Relaxed point defects in GeS (Pmmn)

Each is one defect in a periodic cell, named by the atoms that it adds and removes. Nearby atoms may have rearranged, and its site needn't be the most stable one. Unless it was free, the lattice is the bulk crystal's, which may come from another functional.

One Ge vacancy (Ge29S30, charge -2), loosely relaxed in r2SCAN+rVV10:
59
Lattice="0 0 -9.9445 0 -10.2637 0 -13.9727 0 0" pbc="T T T"
Ge -3.514 -7.71 -9.32
S -9.826 -7.643 -9.274
Ge -3.462 -4.295 -9.318
Ge -3.474 -0.87 -9.324
S -10.466 -4.036 -9.115
S -6.898 -5.922 -8.405
S -6.85 -2.552 -8.424
S -0.098 -9.46 -8.3
S -6.898 -9.381 -8.337
S -0.091 -6.066 -8.294
S -0.059 -2.615 -8.292
Ge -1.48 -7.759 -7.85
Ge -5.58 -7.646 -7.883
Ge -5.519 -4.253 -7.882
Ge -1.428 -4.328 -7.855
Ge -5.535 -0.833 -7.898
Ge -1.442 -0.911 -7.843
S -8.615 -0.864 -5.962
S -8.494 -7.654 -5.762
S -12.459 -4.47 -5.666
S -8.497 -4.23 -5.702
S -12.51 -0.891 -5.556
Ge -4.821 -7.676 -5.508
Ge -2.325 -7.747 -5.498
Ge -4.771 -4.268 -5.504
Ge -2.283 -4.333 -5.507
Ge -2.269 -0.884 -5.481
Ge -4.762 -0.842 -5.536
S -12.47 -7.892 -5.337
Ge -9.133 -5.975 -4.457
Ge -11.743 -2.691 -4.509
Ge -9.239 -2.457 -4.55
Ge -11.297 -9.597 -4.373
Ge -11.609 -6.098 -4.351
Ge -8.618 -9.455 -4.297
S -5.591 -9.414 -4.31
S -1.539 -6.049 -4.278
S -1.542 -2.626 -4.275
S -5.502 -2.533 -4.287
S -1.558 -9.431 -4.243
S -5.501 -5.961 -4.24
Ge -12.705 -2.79 -2.215
Ge -8.312 -5.765 -2.118
Ge -8.575 -2.28 -2.112
Ge -12.312 -9.842 -1.934
Ge -12.298 -6.144 -1.944
S -0.08 -1.054 -1.802
S -7.07 -7.54 -1.702
S -7.076 -3.935 -1.722
S -13.908 -4.576 -1.632
Ge -9.068 -8.853 -1.442
S -13.462 -7.967 -1.318
S -7.559 -0.502 -1.246
S -3.47 -9.419 -0.824
S -3.474 -6 -0.824
S -3.473 -2.583 -0.822
Ge -10.7 -2.508 -0.819
Ge -10.248 -5.852 -0.526
S -11.055 -0.422 -0.065

One Ge vacancy (Ge29S30, charge -1, atomic moments summing to 0.7 μB), loosely relaxed in r2SCAN+rVV10:
59
Lattice="0 0 -9.9445 0 -10.2637 0 -13.9727 0 0" pbc="T T T"
S -9.918 -7.724 -9.444
Ge -3.486 -7.71 -9.335
Ge -3.449 -4.298 -9.322
Ge -3.447 -0.869 -9.325
S -10.498 -4.038 -9.1
S -6.841 -2.539 -8.375
S -0.072 -9.457 -8.305
S -6.883 -9.39 -8.333
S -0.065 -6.058 -8.318
S -6.891 -5.944 -8.336
S -0.041 -2.614 -8.29
Ge -1.453 -7.751 -7.862
Ge -5.542 -7.667 -7.879
Ge -5.505 -4.255 -7.874
Ge -1.409 -4.331 -7.858
Ge -5.501 -0.825 -7.884
Ge -1.421 -0.907 -7.84
S -12.463 -4.445 -5.691
S -8.492 -4.224 -5.68
S -8.529 -0.81 -5.717
S -8.498 -7.692 -5.625
S -12.51 -0.902 -5.589
Ge -4.774 -7.698 -5.504
Ge -2.287 -7.741 -5.507
Ge -4.737 -4.262 -5.505
Ge -2.254 -4.339 -5.507
Ge -2.24 -0.889 -5.482
Ge -4.724 -0.842 -5.516
S -12.522 -7.841 -5.411
Ge -11.76 -2.696 -4.49
Ge -9.254 -2.501 -4.466
Ge -11.67 -6.071 -4.352
Ge -9.187 -5.945 -4.418
Ge -11.569 -9.559 -4.332
Ge -9.094 -9.399 -4.266
S -5.499 -9.415 -4.271
S -1.531 -9.431 -4.252
S -5.495 -5.968 -4.279
S -1.531 -6.049 -4.264
S -1.512 -2.632 -4.275
S -5.475 -2.541 -4.28
Ge -12.738 -2.791 -2.211
Ge -8.315 -5.771 -2.09
Ge -8.56 -2.347 -2.074
Ge -12.408 -9.808 -1.917
Ge -12.349 -6.111 -1.94
S -0.117 -1.043 -1.814
S -6.987 -7.514 -1.725
S -7.044 -3.974 -1.695
Ge -8.809 -8.941 -1.629
S -13.963 -4.553 -1.623
S -7.433 -0.554 -1.384
S -13.528 -7.938 -1.33
S -3.442 -9.425 -0.832
S -3.447 -5.998 -0.835
S -3.455 -2.584 -0.821
Ge -10.714 -2.524 -0.826
Ge -10.276 -5.845 -0.539
S -10.993 -0.356 -0.228

One S vacancy (Ge30S29, charge -2), loosely relaxed in r2SCAN+rVV10:
59
Lattice="0 0 -9.9445 0 -10.2637 0 -13.9727 0 0" pbc="T T T"
Ge -3.509 -7.723 -9.304
Ge -3.52 -4.289 -9.311
Ge -3.533 -0.879 -9.328
S -10.595 -7.633 -9.181
S -10.406 -0.753 -9.196
S -10.639 -4.204 -9.069
S -6.935 -9.403 -8.405
S -6.925 -6.011 -8.382
S -0.111 -5.995 -8.352
S -0.103 -9.43 -8.323
S -6.945 -2.59 -8.347
S -0.132 -2.576 -8.347
Ge -5.573 -7.718 -7.862
Ge -1.459 -7.713 -7.865
Ge -5.576 -4.293 -7.868
Ge -1.483 -4.291 -7.86
Ge -5.591 -0.865 -7.894
Ge -1.496 -0.863 -7.868
S -8.58 -7.693 -5.687
S -12.448 -4.279 -5.657
S -8.506 -4.304 -5.66
S -12.461 -0.872 -5.675
S -8.497 -0.846 -5.679
S -12.489 -7.699 -5.643
Ge -4.772 -7.738 -5.498
Ge -2.278 -7.708 -5.507
Ge -4.799 -4.305 -5.489
Ge -2.306 -4.268 -5.5
Ge -4.793 -0.873 -5.524
Ge -2.308 -0.863 -5.517
Ge -11.671 -9.421 -4.461
Ge -11.693 -5.994 -4.421
Ge -11.671 -2.568 -4.444
Ge -9.181 -2.568 -4.422
Ge -9.173 -9.412 -4.345
S -1.52 -9.42 -4.289
Ge -9.206 -5.995 -4.337
S -1.536 -5.986 -4.281
S -5.538 -2.583 -4.271
S -1.537 -2.559 -4.273
S -5.518 -9.43 -4.242
S -5.512 -6.036 -4.247
Ge -12.439 -9.392 -2.093
Ge -8.072 -9.13 -2.057
Ge -12.514 -5.976 -2.071
Ge -12.461 -2.556 -2.079
Ge -8.366 -2.636 -2.059
Ge -8.328 -6.224 -1.978
S -13.894 -7.716 -1.712
S -6.978 -4.359 -1.75
S -13.879 -4.241 -1.648
S -13.835 -0.839 -1.648
S -7.066 -0.928 -1.527
S -3.536 -9.42 -0.826
S -3.524 -6.01 -0.81
S -3.508 -2.592 -0.831
Ge -10.293 -9.297 -0.735
Ge -10.453 -5.864 -0.65
Ge -10.422 -2.539 -0.608

One S vacancy (Ge30S29, charge -1, atomic moments summing to 0.6 μB), relaxed in r2SCAN+rVV10:
59
Lattice="0 0 -9.9445 0 -10.2637 0 -13.9727 0 0" pbc="T T T"
Ge -3.516 -7.714 -9.315
Ge -3.535 -4.287 -9.326
Ge -3.541 -0.871 -9.335
S -10.408 -0.811 -9.16
S -10.596 -7.68 -9.145
S -10.478 -4.269 -9.117
S -6.937 -9.399 -8.388
S -6.929 -6.015 -8.393
S -0.115 -9.426 -8.337
S -0.112 -5.988 -8.344
S -6.959 -2.582 -8.334
S -0.137 -2.572 -8.338
Ge -5.571 -7.711 -7.864
Ge -1.462 -7.705 -7.871
Ge -5.592 -4.292 -7.876
Ge -1.489 -4.29 -7.869
Ge -5.601 -0.862 -7.888
Ge -1.497 -0.859 -7.873
S -12.486 -7.701 -5.653
S -8.571 -7.694 -5.721
S -12.45 -4.271 -5.663
S -12.445 -0.864 -5.663
S -8.481 -0.835 -5.656
S -8.48 -4.293 -5.648
Ge -4.765 -7.714 -5.5
Ge -2.269 -7.709 -5.505
Ge -4.8 -4.302 -5.492
Ge -2.301 -4.288 -5.502
Ge -4.804 -0.859 -5.506
Ge -2.305 -0.862 -5.507
Ge -11.681 -9.409 -4.447
Ge -9.186 -9.388 -4.374
Ge -11.693 -5.99 -4.443
Ge -9.205 -6.002 -4.381
Ge -11.671 -2.568 -4.438
Ge -9.18 -2.561 -4.416
S -1.523 -9.424 -4.285
S -1.527 -5.993 -4.278
S -5.515 -2.578 -4.261
S -1.54 -2.571 -4.286
S -5.51 -9.406 -4.246
S -5.508 -6.023 -4.243
Ge -12.459 -9.403 -2.082
Ge -8.225 -9.125 -2.05
Ge -12.483 -5.98 -2.079
Ge -12.457 -2.56 -2.069
Ge -8.359 -2.575 -2.066
Ge -8.321 -6.226 -2.037
S -13.865 -7.7 -1.665
S -7.03 -4.349 -1.682
S -13.848 -4.26 -1.62
S -13.838 -0.852 -1.63
S -7.046 -0.823 -1.607
S -3.547 -9.414 -0.828
S -3.54 -6.005 -0.821
S -3.528 -2.582 -0.835
Ge -10.36 -9.359 -0.684
Ge -10.416 -5.965 -0.653
Ge -10.401 -2.557 -0.619

One interstitial Ge atom (Ge31S30, charge +2), loosely relaxed in r2SCAN+rVV10:
61
Lattice="0 0 -9.9445 0 -10.2637 0 -13.9727 0 0" pbc="T T T"
Ge -3.441 -7.691 -9.379
Ge -3.439 -4.278 -9.368
Ge -3.438 -0.857 -9.376
S -10.396 -7.697 -9.113
S -10.517 -4.278 -9.117
S -10.433 -0.86 -9.095
S -0.018 -9.404 -8.468
S -6.838 -9.409 -8.406
S -6.866 -5.989 -8.361
S -6.865 -2.564 -8.356
S -0.026 -5.979 -8.253
S -0.031 -2.574 -8.275
Ge -5.494 -7.693 -7.913
Ge -5.495 -4.277 -7.907
Ge -5.492 -0.859 -7.912
Ge -1.424 -7.667 -7.845
Ge -1.434 -4.274 -7.849
Ge -1.422 -0.884 -7.844
Ge -11.71 -9.403 -7.419
S -8.566 -7.714 -5.732
S -12.491 -4.271 -5.698
S -8.501 -4.268 -5.728
S -8.571 -0.829 -5.734
S -12.607 -7.75 -5.517
Ge -4.756 -7.698 -5.531
Ge -2.265 -7.709 -5.471
Ge -4.748 -4.281 -5.519
Ge -2.258 -4.275 -5.489
Ge -4.752 -0.86 -5.531
S -12.604 -0.797 -5.527
Ge -2.261 -0.847 -5.467
Ge -9.207 -5.976 -4.478
Ge -11.698 -5.942 -4.451
Ge -9.205 -2.561 -4.471
Ge -9.233 -9.402 -4.438
Ge -11.701 -2.602 -4.448
S -5.496 -9.411 -4.306
S -5.51 -5.995 -4.303
S -1.48 -5.992 -4.284
S -5.508 -2.562 -4.305
S -1.483 -2.562 -4.274
Ge -11.735 -9.407 -4.234
S -1.546 -9.408 -4.218
Ge -8.378 -9.412 -2.101
Ge -12.569 -5.979 -2.08
Ge -8.434 -5.983 -2.09
Ge -12.578 -2.566 -2.084
Ge -8.43 -2.564 -2.084
Ge -12.581 -9.408 -1.919
S -13.941 -7.676 -1.591
S -7.068 -7.685 -1.608
S -13.933 -4.278 -1.62
S -7.074 -4.276 -1.629
S -13.945 -0.868 -1.576
S -7.057 -0.865 -1.607
S -3.43 -9.406 -0.869
S -3.406 -5.983 -0.876
S -3.391 -2.565 -0.869
Ge -10.428 -9.415 -0.635
Ge -10.513 -5.956 -0.649
Ge -10.517 -2.602 -0.647

One interstitial Ge atom (Ge31S30, charge +4), loosely relaxed in r2SCAN+rVV10:
61
Lattice="0 0 -9.9445 0 -10.2637 0 -13.9727 0 0" pbc="T T T"
Ge -3.41 -7.681 -9.278
Ge -3.45 -4.283 -9.32
Ge -3.423 -0.879 -9.29
S -10.467 -4.277 -9.054
S -10.487 -7.691 -9.023
S -10.492 -0.868 -9.03
S -6.962 -9.417 -8.457
S -13.898 -9.405 -8.434
S -6.971 -5.965 -8.404
S -13.926 -5.932 -8.43
S -13.927 -2.619 -8.448
S -6.966 -2.602 -8.416
Ge -5.61 -7.69 -8.004
Ge -1.244 -7.668 -7.998
Ge -5.609 -0.877 -8.002
Ge -1.248 -0.881 -8.031
Ge -5.563 -4.283 -7.94
Ge -1.371 -4.273 -7.901
S -12.439 -7.698 -5.663
S -12.41 -4.277 -5.684
S -8.481 -4.277 -5.683
S -12.446 -0.856 -5.67
S -8.442 -0.863 -5.66
Ge -3.532 -9.395 -5.627
S -8.446 -7.691 -5.648
Ge -1.726 -7.613 -5.563
Ge -4.782 -4.28 -5.557
Ge -1.661 -0.91 -5.582
Ge -6.039 -7.558 -5.548
Ge -2.268 -4.263 -5.534
Ge -6.028 -1.007 -5.544
Ge -11.709 -9.411 -4.421
Ge -11.716 -5.974 -4.414
Ge -9.206 -5.915 -4.355
Ge -11.717 -2.577 -4.419
Ge -9.202 -2.629 -4.362
Ge -9.182 -9.414 -4.304
S -5.426 -9.413 -4.246
S -1.464 -9.401 -4.159
S -5.377 -5.98 -4.181
S -1.579 -5.93 -4.172
S -5.411 -2.596 -4.173
S -1.61 -2.581 -4.178
Ge -12.467 -9.408 -2.026
Ge -12.498 -5.972 -2.037
Ge -8.402 -5.969 -1.976
Ge -12.5 -2.585 -2.04
Ge -8.402 -2.586 -1.979
Ge -8.391 -9.409 -1.911
S -13.87 -7.705 -1.682
S -6.996 -7.688 -1.675
S -7 -0.867 -1.663
S -13.863 -0.849 -1.662
S -13.896 -4.279 -1.632
S -7.027 -4.277 -1.526
S -3.477 -6.011 -0.802
S -3.483 -2.555 -0.806
S -3.509 -9.407 -0.744
Ge -10.473 -9.406 -0.497
Ge -10.474 -5.99 -0.54
Ge -10.474 -2.567 -0.546

One interstitial Ge atom (Ge31S30, charge -2), loosely relaxed in r2SCAN+rVV10:
61
Lattice="0 0 -9.9445 0 -10.2637 0 -13.9727 0 0" pbc="T T T"
Ge -3.407 -4.397 -9.485
Ge -3.3 -7.919 -9.417
Ge -3.477 -1.134 -9.432
S -10.344 -7.422 -9.214
S -10.461 -4.026 -8.948
S -10.405 -0.553 -8.938
S -6.794 -6.068 -8.461
S -6.91 -9.427 -8.385
S -6.887 -2.648 -8.412
S -13.587 -9.276 -8.293
S -13.947 -5.867 -8.298
S -0.012 -2.441 -8.283
Ge -5.427 -7.794 -8
Ge -5.454 -4.33 -8.001
Ge -5.523 -0.901 -8.01
Ge -1.219 -7.711 -7.932
Ge -1.408 -4.142 -7.934
Ge -1.516 -0.745 -7.938
Ge -11.342 -8.894 -7.437
S -8.657 -7.688 -5.709
S -8.59 -4.287 -5.679
S -8.604 -0.859 -5.697
Ge -4.708 -7.754 -5.623
Ge -2.213 -7.789 -5.604
S -12.531 -4.252 -5.609
Ge -4.73 -4.311 -5.615
Ge -2.25 -4.292 -5.568
Ge -2.292 -0.97 -5.594
Ge -4.758 -0.891 -5.639
S -12.555 -0.818 -5.561
S -12.662 -7.66 -5.408
Ge -9.304 -9.416 -4.426
S -5.556 -9.437 -4.422
Ge -9.312 -5.975 -4.396
S -5.505 -6.041 -4.414
Ge -9.306 -2.573 -4.422
S -5.541 -2.604 -4.414
S -1.595 -9.498 -4.305
S -1.562 -6.044 -4.339
Ge -11.794 -5.904 -4.287
Ge -11.786 -2.561 -4.348
Ge -11.805 -9.422 -4.242
S -1.614 -2.626 -4.226
Ge -8.41 -9.448 -2.099
Ge -8.443 -6.039 -2.055
Ge -8.512 -2.684 -2.073
Ge -12.578 -2.654 -1.988
Ge -12.62 -9.426 -1.897
Ge -12.671 -5.991 -1.941
S -7.016 -4.341 -1.754
S -7.01 -7.76 -1.693
S -7.101 -0.94 -1.682
S -0.092 -7.744 -1.614
S -0.116 -4.288 -1.641
S -13.971 -0.904 -1.575
S -3.623 -2.771 -1.06
S -3.438 -9.619 -0.927
S -3.367 -6.182 -0.925
Ge -10.53 -5.429 -0.777
Ge -10.445 -9.249 -0.609
Ge -10.522 -2.404 -0.567

One interstitial Ge atom (Ge31S30, charge -4), loosely relaxed in r2SCAN+rVV10:
61
Lattice="0 0 -9.9445 0 -10.2637 0 -13.9727 0 0" pbc="T T T"
Ge -3.426 -4.253 -9.452
Ge -3.46 -7.516 -9.388
Ge -3.326 -0.724 -9.381
S -10.084 -0.306 -9.011
S -10.582 -7.257 -8.891
S -10.387 -3.8 -8.936
S -13.689 -9.583 -8.533
S -6.863 -6.011 -8.379
S -6.801 -2.578 -8.411
S -6.869 -9.459 -8.327
S -0.031 -6.211 -8.296
S -0.01 -2.779 -8.347
Ge -5.474 -7.733 -7.953
Ge -5.455 -4.319 -7.967
Ge -5.426 -0.859 -7.962
Ge -1.23 -0.927 -7.953
Ge -1.497 -7.93 -7.909
Ge -1.426 -4.506 -7.931
Ge -11.429 -9.344 -7.42
S -8.664 -7.714 -5.697
S -8.646 -0.887 -5.655
Ge -4.713 -7.733 -5.607
Ge -2.255 -7.614 -5.564
S -12.476 -4.334 -5.63
S -8.555 -4.318 -5.604
Ge -4.697 -4.32 -5.605
Ge -2.219 -4.297 -5.567
Ge -4.682 -0.882 -5.608
S -12.462 -0.819 -5.603
Ge -2.187 -0.788 -5.623
S -12.635 -7.734 -5.347
S -5.548 -9.456 -4.427
Ge -9.28 -9.419 -4.35
Ge -9.313 -6.028 -4.357
S -5.513 -6.018 -4.394
Ge -9.317 -2.606 -4.363
S -5.468 -2.594 -4.393
S -1.476 -2.532 -4.383
S -1.565 -9.372 -4.298
Ge -11.797 -2.629 -4.326
Ge -11.761 -9.455 -4.151
Ge -11.775 -5.959 -4.245
S -1.603 -5.943 -4.19
Ge -8.405 -9.566 -2.032
Ge -8.573 -6.159 -1.982
Ge -12.555 -2.829 -1.953
Ge -8.477 -2.659 -2.035
Ge -12.618 -6.128 -1.898
Ge -12.576 -9.612 -1.804
S -6.938 -1.015 -1.778
S -0.07 -7.878 -1.679
S -7.018 -7.804 -1.712
S -7.112 -4.421 -1.729
S -0.049 -1.08 -1.69
S -0.142 -4.451 -1.622
S -3.653 -5.88 -1.02
S -3.481 -9.286 -0.887
S -3.429 -2.462 -0.885
Ge -10.437 -8.837 -0.661
Ge -10.508 -2.168 -0.591
Ge -10.574 -5.462 -0.549

One interstitial Ge atom (Ge31S30, charge +1, atomic moments summing to 0.4 μB), relaxed in r2SCAN+rVV10:
61
Lattice="0 0 -9.9445 0 -10.2637 0 -13.9727 0 0" pbc="T T T"
Ge -3.438 -7.685 -9.37
Ge -3.428 -4.276 -9.359
Ge -3.426 -0.851 -9.363
S -10.46 -7.7 -9.118
S -10.51 -4.29 -9.123
S -10.409 -0.861 -9.093
S -0.028 -9.398 -8.468
S -6.837 -9.409 -8.405
S -6.858 -5.986 -8.376
S -6.855 -2.562 -8.366
S -0.018 -5.979 -8.252
S -0.02 -2.57 -8.273
Ge -5.495 -7.691 -7.913
Ge -5.491 -4.276 -7.909
Ge -5.488 -0.856 -7.912
Ge -1.421 -7.663 -7.847
Ge -1.418 -4.273 -7.848
Ge -1.406 -0.876 -7.841
Ge -11.682 -9.395 -7.404
S -8.582 -7.732 -5.741
S -12.501 -4.269 -5.687
S -8.492 -4.285 -5.712
S -8.578 -0.855 -5.72
S -12.602 -7.764 -5.533
Ge -4.751 -7.694 -5.534
Ge -2.261 -7.707 -5.477
Ge -4.744 -4.277 -5.525
Ge -2.254 -4.271 -5.495
Ge -4.745 -0.854 -5.534
S -12.551 -0.809 -5.545
Ge -2.253 -0.843 -5.472
Ge -9.236 -5.992 -4.474
Ge -9.242 -9.417 -4.428
Ge -11.707 -5.938 -4.433
Ge -11.695 -2.631 -4.394
Ge -9.228 -2.589 -4.448
S -5.499 -9.407 -4.312
S -5.503 -5.991 -4.305
S -1.49 -5.989 -4.281
S -5.503 -2.558 -4.31
S -1.491 -2.56 -4.27
Ge -11.728 -9.416 -4.227
S -1.546 -9.404 -4.216
Ge -8.4 -9.395 -2.099
Ge -12.562 -5.967 -2.087
Ge -8.459 -5.959 -2.112
Ge -12.564 -2.587 -2.064
Ge -8.445 -2.559 -2.088
Ge -12.583 -9.408 -1.93
S -7.066 -4.266 -1.652
S -13.945 -7.671 -1.594
S -7.08 -7.665 -1.619
S -13.956 -4.28 -1.61
S -13.947 -0.873 -1.585
S -7.066 -0.851 -1.614
S -3.418 -9.402 -0.858
S -3.408 -5.978 -0.87
S -3.386 -2.561 -0.857
Ge -10.516 -5.947 -0.695
Ge -10.511 -2.609 -0.652
Ge -10.447 -9.415 -0.645

One interstitial Ge atom (Ge31S30, charge +3, atomic moments summing to 0.5 μB), relaxed in r2SCAN+rVV10:
61
Lattice="0 0 -9.9445 0 -10.2637 0 -13.9727 0 0" pbc="T T T"
Ge -3.422 -4.287 -9.352
Ge -3.324 -7.665 -9.333
Ge -3.427 -0.873 -9.305
S -10.484 -4.292 -9.051
S -10.495 -7.69 -9.014
S -10.498 -0.876 -9.009
S -6.935 -9.41 -8.462
S -13.911 -2.597 -8.473
S -13.863 -9.399 -8.423
S -6.924 -5.968 -8.416
S -13.876 -5.931 -8.368
S -6.953 -2.608 -8.44
Ge -5.541 -7.696 -8.015
Ge -5.536 -4.273 -7.953
Ge -5.603 -0.881 -7.968
Ge -1.255 -0.858 -7.995
Ge -1.219 -7.662 -7.937
Ge -1.34 -4.266 -7.93
Ge -3.574 -9.512 -5.772
S -12.443 -7.728 -5.669
S -12.443 -4.291 -5.688
S -8.493 -4.269 -5.67
S -8.429 -7.702 -5.602
Ge -2.11 -7.562 -5.628
Ge -6.021 -7.534 -5.558
Ge -4.747 -4.25 -5.558
Ge -2.223 -4.227 -5.559
S -12.483 -0.87 -5.613
S -8.492 -0.854 -5.597
Ge -6.082 -0.993 -5.524
Ge -0.904 -0.963 -5.549
Ge -11.738 -5.999 -4.42
Ge -9.241 -5.923 -4.354
S -1.615 -9.461 -4.305
S -5.408 -9.395 -4.266
Ge -11.72 -9.349 -4.328
S -1.532 -5.933 -4.257
Ge -11.745 -2.659 -4.345
Ge -9.249 -2.637 -4.342
Ge -9.245 -9.388 -4.24
S -5.384 -5.94 -4.183
S -5.362 -2.562 -4.171
S -1.55 -2.566 -4.194
Ge -12.52 -9.394 -1.964
Ge -12.526 -5.992 -2.04
Ge -8.445 -5.982 -1.99
Ge -12.553 -2.577 -1.983
Ge -8.452 -2.569 -1.977
Ge -8.427 -9.415 -1.897
S -13.93 -7.696 -1.663
S -7.031 -0.87 -1.65
S -13.937 -0.838 -1.701
S -7.036 -7.689 -1.649
S -13.921 -4.298 -1.619
S -7.084 -4.272 -1.552
S -3.47 -5.988 -0.861
S -3.447 -9.413 -0.783
S -3.402 -2.55 -0.829
Ge -10.498 -9.412 -0.48
Ge -10.503 -6.002 -0.55
Ge -10.505 -2.572 -0.529

One interstitial Ge atom (Ge31S30, charge -3, atomic moments summing to 0.5 μB), loosely relaxed in r2SCAN+rVV10:
61
Lattice="0 0 -9.9445 0 -10.2637 0 -13.9727 0 0" pbc="T T T"
Ge -3.448 -7.504 -9.38
Ge -3.404 -4.239 -9.443
Ge -3.289 -0.713 -9.383
S -10.5 -7.454 -9.036
S -10.41 -4.011 -8.967
S -10.184 -0.544 -9.001
S -13.627 -9.543 -8.485
S -6.855 -9.453 -8.354
S -6.855 -5.991 -8.379
S -6.772 -2.56 -8.418
S -0.013 -6.179 -8.274
S -13.956 -2.748 -8.319
Ge -5.475 -7.719 -7.959
Ge -5.435 -4.305 -7.964
Ge -5.399 -0.84 -7.97
Ge -1.492 -7.885 -7.89
Ge -1.409 -4.475 -7.912
Ge -1.197 -0.892 -7.934
Ge -11.422 -9.374 -7.376
S -8.645 -7.708 -5.685
S -8.659 -0.861 -5.666
Ge -4.724 -7.718 -5.605
Ge -2.268 -7.589 -5.557
S -12.51 -4.296 -5.611
S -8.576 -4.292 -5.631
Ge -4.694 -4.296 -5.598
Ge -2.215 -4.271 -5.552
Ge -4.671 -0.857 -5.611
S -12.516 -0.811 -5.559
Ge -2.173 -0.766 -5.61
S -12.653 -7.715 -5.406
Ge -9.328 -9.405 -4.374
S -5.549 -9.443 -4.423
Ge -9.319 -6.002 -4.375
S -5.523 -5.997 -4.401
Ge -9.327 -2.587 -4.379
S -5.475 -2.562 -4.402
S -1.484 -2.508 -4.358
S -1.57 -9.343 -4.287
Ge -11.781 -5.952 -4.282
Ge -11.794 -2.608 -4.311
Ge -11.795 -9.412 -4.157
S -1.609 -5.926 -4.182
Ge -8.439 -9.502 -2.08
Ge -8.514 -2.68 -2.056
Ge -8.507 -6.088 -2.031
Ge -12.588 -2.779 -1.96
Ge -12.615 -6.118 -1.943
Ge -12.613 -9.564 -1.837
S -7.04 -7.789 -1.69
S -7.068 -4.373 -1.724
S -7.067 -0.974 -1.683
S -0.075 -7.842 -1.607
S -0.105 -4.431 -1.591
S -0.053 -1.037 -1.635
S -3.617 -5.871 -1.01
S -3.45 -9.273 -0.882
S -3.386 -2.452 -0.883
Ge -10.455 -9.137 -0.632
Ge -10.543 -5.598 -0.644
Ge -10.527 -2.377 -0.588

One interstitial S atom (Ge30S31, charge +2), loosely relaxed in r2SCAN+rVV10:
61
Lattice="0 0 -9.9445 0 -10.2637 0 -13.9727 0 0" pbc="T T T"
Ge -3.402 -0.998 -9.456
Ge -3.461 -4.332 -9.431
Ge -3.406 -7.772 -9.3
S -10.642 -7.712 -9.11
S -10.61 -4.28 -9.094
S -10.631 -0.868 -9.121
S -13.887 -9.501 -8.505
S -13.863 -5.958 -8.459
S -6.922 -2.677 -8.514
S -6.683 -9.427 -8.406
S -13.953 -2.615 -8.342
Ge -1.202 -7.726 -8.119
S -6.673 -6.166 -8.089
Ge -5.495 -1.021 -8.095
Ge -1.374 -4.325 -8.027
Ge -1.361 -0.896 -8.005
Ge -5.478 -4.28 -7.912
Ge -5.272 -7.846 -7.601
S -8.731 -7.699 -5.753
S -12.52 -0.88 -5.752
Ge -4.742 -0.875 -5.751
Ge -0.912 -7.769 -5.675
S -12.535 -7.682 -5.658
S -12.637 -4.304 -5.662
S -8.56 -4.271 -5.683
Ge -2.256 -4.216 -5.674
S -8.677 -0.858 -5.716
Ge -2.214 -0.784 -5.652
Ge -4.748 -4.109 -5.549
Ge -4.05 -7.223 -5.073
S -5.95 -9.358 -5.013
Ge -9.393 -9.409 -4.468
Ge -9.328 -5.975 -4.471
Ge -11.864 -2.58 -4.45
Ge -9.367 -2.578 -4.462
Ge -11.877 -9.512 -4.381
S -1.852 -6.103 -4.389
Ge -11.813 -5.904 -4.359
S -1.547 -2.528 -4.396
S -1.367 -9.439 -4.313
S -5.5 -5.747 -4.267
S -5.467 -2.405 -4.331
S -4.563 -8.86 -3.607
Ge -8.602 -9.399 -2.092
Ge -8.602 -5.988 -2.08
Ge -12.689 -2.586 -2.082
Ge -8.59 -2.563 -2.082
Ge -12.714 -9.445 -2.025
Ge -12.69 -5.99 -2.022
S -0.126 -7.706 -1.736
S -0.132 -4.29 -1.733
S -7.254 -7.692 -1.59
S -7.235 -4.286 -1.618
S -0.111 -0.898 -1.632
S -7.227 -0.836 -1.635
S -3.395 -2.673 -0.991
S -3.284 -9.444 -0.811
S -3.524 -6.114 -0.842
Ge -10.633 -9.419 -0.612
Ge -10.628 -5.984 -0.589
Ge -10.632 -2.583 -0.615

One interstitial S atom (Ge30S31, charge +4), loosely relaxed in r2SCAN+rVV10:
61
Lattice="0 0 -9.9445 0 -10.2637 0 -13.9727 0 0" pbc="T T T"
Ge -3.507 -7.682 -9.268
Ge -3.49 -4.273 -9.338
Ge -3.508 -0.864 -9.269
S -10.416 -7.695 -9.069
S -10.418 -4.278 -9.076
S -10.412 -0.866 -9.075
S -7.053 -9.407 -8.57
S -0.053 -9.408 -8.453
S -7.019 -5.942 -8.495
S -7.016 -2.609 -8.503
S -0.06 -5.97 -8.381
S -0.055 -2.583 -8.368
Ge -5.708 -7.69 -8.067
Ge -5.707 -0.857 -8.066
Ge -5.603 -4.274 -7.996
Ge -1.383 -7.699 -7.915
Ge -1.441 -4.276 -7.884
Ge -1.385 -0.853 -7.92
S -12.501 -7.653 -5.718
S -8.506 -7.672 -5.731
S -12.453 -4.28 -5.685
S -8.554 -4.275 -5.749
S -12.501 -0.899 -5.727
S -8.508 -0.874 -5.739
Ge -6.064 -7.597 -5.637
Ge -4.792 -4.278 -5.615
Ge -6.07 -0.962 -5.637
Ge -2.262 -4.282 -5.521
Ge -1.163 -7.676 -5.445
Ge -1.207 -0.874 -5.449
S -3.454 -9.421 -4.554
Ge -11.824 -9.414 -4.422
Ge -9.259 -9.405 -4.405
Ge -11.743 -5.95 -4.399
Ge -9.232 -5.921 -4.406
Ge -11.744 -2.598 -4.408
Ge -9.232 -2.624 -4.41
S -5.638 -9.411 -4.343
S -5.434 -5.996 -4.283
S -5.453 -2.563 -4.281
S -1.583 -2.598 -4.153
S -1.603 -5.967 -4.147
S -0.989 -9.413 -4.04
Ge -12.463 -9.413 -1.963
Ge -8.383 -9.408 -2.024
Ge -12.478 -5.968 -2.001
Ge -8.379 -5.963 -2.043
Ge -12.477 -2.586 -2.005
Ge -8.375 -2.586 -2.047
S -6.992 -7.691 -1.758
S -6.983 -4.276 -1.651
S -6.989 -0.857 -1.75
S -13.83 -7.694 -1.577
S -13.827 -0.865 -1.554
S -13.847 -4.276 -1.534
S -3.443 -6.017 -0.801
S -3.456 -2.528 -0.8
S -3.449 -9.403 -0.737
Ge -10.418 -5.981 -0.57
Ge -10.415 -2.576 -0.577
Ge -10.404 -9.409 -0.542
